Relaxed structures: Pmc21 ScAlN2(010) [wurtzite (10-10)] on P42/mbc SeO2(100)

5 cells of ScAlN2(010) on 2 of SeO2(100), with [001] along [001]; the film is strained by +2.5% and −0.7% in the plane and −0.9% along its normal. The learned potential PET-MAD placed the film on the substrate, for up to three pairs of terminations. DFT then relaxed up to 6 Å on each side of the interface, with the rest of the substrate held and the rest of the film rigid, and the same atoms of each slab alone.

The interface (40 Al, 80 N, 80 O, 40 Sc and 40 Se atoms), relaxed in r2SCAN+rVV10:
280
Lattice="5.0592 0 0 0 16.4874 0 0 0 60.48" pbc="T T F"
O 5.044 2.524 7.854
O 5.044 10.768 7.854
Se 5.049 2.302 9.427
Se 5.049 10.546 9.427
O 1.252 0.961 9.612
O 3.795 0.953 9.627
O 1.252 9.204 9.612
O 3.795 9.197 9.627
O 2.537 3.682 9.785
O 2.537 11.926 9.785
Se 2.529 5.262 10.144
Se 2.529 13.506 10.144
Se 2.516 1.067 10.85
Se 2.516 9.311 10.85
O 2.512 7.723 11.31
O 2.512 15.967 11.31
O 1.21 5.241 11.352
O 3.812 5.259 11.398
O 1.21 13.484 11.352
O 3.812 13.502 11.398
Se 5.05 6.588 11.533
Se 5.05 14.831 11.533
O 5.055 1.466 12.197
O 5.055 9.709 12.197
O 0.01 6.756 13.144
O 0.01 14.999 13.144
Se 5.058 1.723 13.801
Se 5.058 9.966 13.801
O 1.27 3.013 13.861
O 3.791 3.016 13.864
O 1.27 11.256 13.861
O 3.791 11.26 13.864
O 2.53 0.502 14.15
O 2.53 8.746 14.15
Se 2.53 7.13 14.434
Se 2.53 15.373 14.434
Se 2.53 3.008 15.152
Se 2.53 11.251 15.152
O 2.53 4.624 15.436
O 2.53 12.868 15.436
Se 0 5.824 15.74
O 1.265 7.114 15.724
O 3.794 7.114 15.724
Se 0 14.068 15.74
O 1.265 15.357 15.724
O 3.794 15.357 15.724
O 0 2.704 16.351
O 0 10.948 16.351
O 0 5.539 17.356
O 0 13.783 17.356
O 1.265 1.13 17.984
O 3.794 1.13 17.984
Se 0 2.42 17.968
O 1.265 9.374 17.984
O 3.794 9.374 17.984
Se 0 10.664 17.968
O 2.53 3.619 18.272
O 2.53 11.863 18.272
Se 2.53 5.236 18.556
Se 2.53 13.48 18.556
Se 2.53 1.114 19.274
Se 2.53 9.358 19.274
O 2.53 7.741 19.558
O 2.53 15.985 19.558
O 1.265 5.252 19.846
O 3.794 5.252 19.846
O 1.265 13.495 19.846
O 3.794 13.495 19.846
Se 0 6.542 19.862
Se 0 14.786 19.862
O 0 1.417 20.473
O 0 9.661 20.473
O 0 6.826 21.478
O 0 15.07 21.478
Se 0 1.702 22.09
O 1.265 2.992 22.106
O 3.794 2.992 22.106
Se 0 9.946 22.09
O 1.265 11.236 22.106
O 3.794 11.236 22.106
O 2.53 0.502 22.393
O 2.53 8.746 22.393
Se 2.53 7.13 22.678
Se 2.53 15.373 22.678
Se 2.53 3.008 23.396
Se 2.53 11.251 23.396
O 2.524 4.625 23.673
O 2.541 12.837 23.737
Se 0.007 5.804 23.892
O 3.8 15.405 23.945
O 1.26 7.094 23.962
O 3.802 7.086 23.959
O 1.269 15.34 23.968
Se 5.035 14.087 24.062
O 0.049 2.607 24.572
O 0.273 10.917 24.917
O 0.019 5.431 25.489
O 4.965 13.879 25.669
O 1.609 0.93 25.828
Se 0.656 2.206 26.058
O 2.931 9.588 26.111
O 2.771 3.495 26.386
Se 4.989 11.181 26.479
Se 2.761 5.095 26.611
O 1.495 11.968 27.097
O 4.194 1.225 27.332
O 0.422 9.663 27.361
Se 2.281 9.309 27.579
O 2.101 7.63 27.694
O 1.354 5.128 27.842
Se 0.224 6.466 27.765
Se 3.75 16.198 27.785
O 3.926 5.192 27.957
Se 1.427 13.51 28.044
O 2.148 0.148 28.587
O 2.975 13.483 28.567
Se 2.168 1.811 29.298
O 4.61 16.116 29.281
O 0.123 6.677 29.435
O 0.47 12.965 29.392
Sc 4.768 1.332 30.78
Sc 4.683 4.841 30.786
Sc 4.799 11.46 30.835
Sc 4.682 14.573 30.772
Sc 4.735 7.985 30.995
N 2.612 1.448 31.086
N 2.677 4.746 31.122
N 2.678 8.026 31.239
N 2.735 11.354 31.187
N 2.679 14.621 31.285
N 0.197 3.082 31.861
Al 2.085 3.186 31.931
Al 2.128 6.354 31.922
N 0.264 9.745 31.927
Al 2.157 9.71 31.892
Al 2.12 12.966 31.942
Al 2.077 16.239 31.943
N 0.205 16.27 31.971
N 0.229 6.337 32.073
N 0.229 12.986 32.061
N 2.744 3.076 33.657
Al 4.632 3.082 33.677
N 2.755 6.374 33.715
N 2.781 9.695 33.67
Al 4.666 9.711 33.712
N 2.757 12.982 33.725
N 2.751 16.309 33.673
Al 4.634 16.284 33.741
Al 4.637 6.363 33.799
Al 4.639 12.99 33.783
N 0.024 1.451 34.657
Sc 2.163 1.453 34.736
N 0.027 4.699 34.684
Sc 2.174 4.722 34.739
Sc 2.185 8.043 34.723
N 0.031 8.051 34.673
N 0.034 11.33 34.693
Sc 2.178 11.327 34.74
Sc 2.174 14.646 34.734
N 0.026 14.653 34.693
N 2.551 1.443 36.817
Sc 4.708 1.441 36.78
N 2.551 4.741 36.817
Sc 4.708 4.739 36.78
N 2.551 8.038 36.817
Sc 4.708 8.036 36.78
N 2.551 11.336 36.817
Sc 4.708 11.334 36.78
N 2.551 14.633 36.817
Sc 4.708 14.631 36.78
Al 2.108 3.088 37.737
Al 2.108 6.385 37.737
Al 2.108 9.682 37.737
Al 2.108 12.98 37.737
Al 2.108 16.277 37.737
N 0.228 3.089 37.862
N 0.228 6.386 37.862
N 0.228 9.684 37.862
N 0.228 12.982 37.862
N 0.228 16.279 37.862
N 2.758 3.091 39.493
N 2.758 6.388 39.493
N 2.758 9.685 39.493
N 2.758 12.983 39.493
N 2.758 16.28 39.493
Al 4.639 3.088 39.619
Al 4.639 6.385 39.619
Al 4.639 9.683 39.619
Al 4.639 12.98 39.619
Al 4.639 16.278 39.619
N 0.019 1.445 40.539
N 0.019 4.742 40.539
N 0.019 8.04 40.539
N 0.019 11.337 40.539
N 0.019 14.635 40.539
Sc 2.181 1.442 40.576
Sc 2.181 4.739 40.576
Sc 2.181 8.037 40.576
Sc 2.181 11.334 40.576
Sc 2.181 14.632 40.576
Sc 4.708 1.441 42.642
Sc 4.708 4.739 42.642
Sc 4.708 8.036 42.642
Sc 4.708 11.334 42.642
Sc 4.708 14.631 42.642
N 2.551 1.443 42.679
N 2.551 4.741 42.679
N 2.551 8.038 42.679
N 2.551 11.336 42.679
N 2.551 14.633 42.679
Al 2.108 3.088 43.599
Al 2.108 6.385 43.599
Al 2.108 9.682 43.599
Al 2.108 12.98 43.599
Al 2.108 16.277 43.599
N 0.228 3.089 43.724
N 0.228 6.386 43.724
N 0.228 9.684 43.724
N 0.228 12.982 43.724
N 0.228 16.279 43.724
N 2.758 3.091 45.355
N 2.758 6.388 45.355
N 2.758 9.685 45.355
N 2.758 12.983 45.355
N 2.758 16.28 45.355
Al 4.639 3.088 45.481
Al 4.639 6.385 45.481
Al 4.639 9.683 45.481
Al 4.639 12.98 45.481
Al 4.639 16.278 45.481
N 0.019 1.445 46.402
Sc 2.181 1.442 46.438
N 0.019 4.742 46.402
Sc 2.181 4.739 46.438
N 0.019 8.04 46.402
Sc 2.181 8.037 46.438
N 0.019 11.337 46.402
Sc 2.181 11.334 46.438
N 0.019 14.635 46.402
Sc 2.181 14.632 46.438
N 2.554 1.446 48.536
Sc 4.709 1.446 48.497
N 2.554 4.743 48.536
Sc 4.709 4.744 48.497
N 2.554 8.041 48.536
Sc 4.709 8.041 48.497
N 2.554 11.338 48.536
Sc 4.709 11.339 48.497
N 2.554 14.636 48.536
Sc 4.709 14.636 48.497
Al 2.105 3.095 49.43
Al 2.105 6.392 49.43
Al 2.105 9.69 49.43
Al 2.105 12.987 49.43
Al 2.105 16.285 49.43
N 0.233 3.094 49.554
N 0.233 6.392 49.554
N 0.233 9.689 49.554
N 0.233 12.987 49.554
N 0.233 16.284 49.554
N 2.772 3.093 51.208
N 2.772 6.391 51.208
N 2.772 9.688 51.208
N 2.772 12.986 51.208
N 2.772 16.283 51.208
Al 4.695 3.092 51.358
Al 4.695 6.39 51.358
Al 4.695 9.687 51.358
Al 4.695 12.985 51.358
Al 4.695 16.282 51.358
N 0.115 1.443 52.176
Sc 2.137 1.445 52.191
N 0.115 4.74 52.176
Sc 2.137 4.743 52.191
N 0.115 8.038 52.176
Sc 2.137 8.04 52.191
N 0.115 11.335 52.176
Sc 2.137 11.338 52.191
N 0.115 14.633 52.176
Sc 2.137 14.635 52.191

The strained slab of Pmc21 ScAlN2(010) [wurtzite (10-10)] alone (40 Al, 80 N and 40 Sc atoms), relaxed in r2SCAN+rVV10:
160
Lattice="5.0592 0 0 0 16.4874 0 0 0 34.56" pbc="T T F"
N 2.621 1.156 6.716
Sc 4.644 1.156 6.669
N 2.621 4.453 6.716
Sc 4.644 4.453 6.669
N 2.621 7.751 6.716
Sc 4.644 7.751 6.669
N 2.621 11.048 6.716
Sc 4.644 11.048 6.669
N 2.621 14.345 6.716
Sc 4.644 14.346 6.669
Al 2.126 2.804 7.532
Al 2.126 6.102 7.532
Al 2.126 9.399 7.532
Al 2.126 12.697 7.532
Al 2.126 15.994 7.532
N 0.195 2.804 7.67
N 0.195 6.102 7.67
N 0.195 9.399 7.67
N 0.195 12.697 7.67
N 0.195 15.994 7.67
N 2.719 2.804 9.335
N 2.719 6.102 9.335
N 2.719 9.399 9.335
N 2.719 12.697 9.335
N 2.719 15.994 9.335
Al 4.594 2.804 9.453
Al 4.594 6.102 9.453
Al 4.594 9.399 9.453
Al 4.594 12.697 9.453
Al 4.594 15.994 9.453
Sc 2.147 1.155 10.392
N 5.053 1.155 10.351
Sc 2.147 4.453 10.392
N 5.053 4.453 10.351
Sc 2.147 7.75 10.392
N 5.053 7.75 10.351
Sc 2.147 11.048 10.392
N 5.053 11.048 10.351
Sc 2.147 14.345 10.392
N 5.053 14.345 10.351
N 2.519 1.154 12.488
Sc 4.677 1.152 12.45
Sc 4.677 4.449 12.45
N 2.519 4.451 12.488
N 2.519 7.749 12.488
Sc 4.677 7.747 12.45
N 2.519 11.046 12.488
Sc 4.677 11.044 12.45
N 2.519 14.344 12.488
Sc 4.677 14.342 12.45
Al 2.076 2.798 13.407
Al 2.076 6.095 13.407
Al 2.076 9.393 13.407
Al 2.076 12.69 13.407
Al 2.076 15.988 13.407
N 0.197 2.799 13.532
N 0.197 6.097 13.532
N 0.197 9.394 13.532
N 0.197 12.692 13.532
N 0.197 15.989 13.532
N 2.726 2.801 15.164
N 2.726 6.098 15.164
N 2.726 9.396 15.164
N 2.726 12.693 15.164
N 2.726 15.991 15.164
Al 4.607 2.798 15.29
Al 4.607 6.096 15.29
Al 4.607 9.393 15.29
Al 4.607 12.691 15.29
Al 4.607 15.988 15.29
Sc 2.149 1.152 16.247
N 5.047 1.155 16.21
Sc 2.149 4.449 16.247
N 5.047 4.453 16.21
Sc 2.149 7.747 16.247
N 5.047 7.75 16.21
Sc 2.149 11.044 16.247
N 5.047 11.048 16.21
Sc 2.149 14.342 16.247
N 5.047 14.345 16.21
N 2.519 1.154 18.35
Sc 4.677 1.152 18.313
Sc 4.677 4.449 18.313
N 2.519 4.451 18.35
N 2.519 7.749 18.35
Sc 4.677 7.747 18.313
N 2.519 11.046 18.35
Sc 4.677 11.044 18.313
N 2.519 14.344 18.35
Sc 4.677 14.342 18.313
Al 2.076 2.798 19.27
Al 2.076 6.095 19.27
Al 2.076 9.393 19.27
Al 2.076 12.69 19.27
Al 2.076 15.988 19.27
N 0.197 2.799 19.395
N 0.197 6.097 19.395
N 0.197 9.394 19.395
N 0.197 12.692 19.395
N 0.197 15.989 19.395
N 2.726 2.801 21.026
N 2.726 6.098 21.026
N 2.726 9.396 21.026
N 2.726 12.693 21.026
N 2.726 15.991 21.026
Al 4.607 2.798 21.152
Al 4.607 6.096 21.152
Al 4.607 9.393 21.152
Al 4.607 12.691 21.152
Al 4.607 15.988 21.152
Sc 2.149 1.152 22.109
N 5.047 1.155 22.072
Sc 2.149 4.449 22.109
N 5.047 4.453 22.072
Sc 2.149 7.747 22.109
N 5.047 7.75 22.072
Sc 2.149 11.044 22.109
N 5.047 11.048 22.072
Sc 2.149 14.342 22.109
N 5.047 14.345 22.072
N 2.523 1.156 24.207
Sc 4.678 1.157 24.168
N 2.523 4.454 24.207
Sc 4.678 4.454 24.168
N 2.523 7.751 24.207
Sc 4.678 7.752 24.168
N 2.523 11.049 24.207
Sc 4.678 11.049 24.168
N 2.523 14.346 24.207
Sc 4.678 14.346 24.168
Al 2.074 2.805 25.101
Al 2.074 6.103 25.101
Al 2.074 9.4 25.101
Al 2.074 12.698 25.101
Al 2.074 15.995 25.101
N 0.202 2.805 25.224
N 0.202 6.102 25.224
N 0.202 9.4 25.224
N 0.202 12.697 25.224
N 0.202 15.995 25.224
N 2.74 2.804 26.878
N 2.74 6.101 26.878
N 2.74 9.399 26.878
N 2.74 12.696 26.878
N 2.74 15.994 26.878
Al 4.663 2.803 27.028
Al 4.663 6.1 27.028
Al 4.663 9.398 27.028
Al 4.663 12.695 27.028
Al 4.663 15.993 27.028
N 0.083 1.153 27.846
N 0.083 4.451 27.846
N 0.083 7.748 27.846
N 0.083 11.046 27.846
N 0.083 14.343 27.846
Sc 2.105 1.155 27.861
Sc 2.105 4.453 27.861
Sc 2.105 7.75 27.861
Sc 2.105 11.048 27.861
Sc 2.105 14.345 27.861
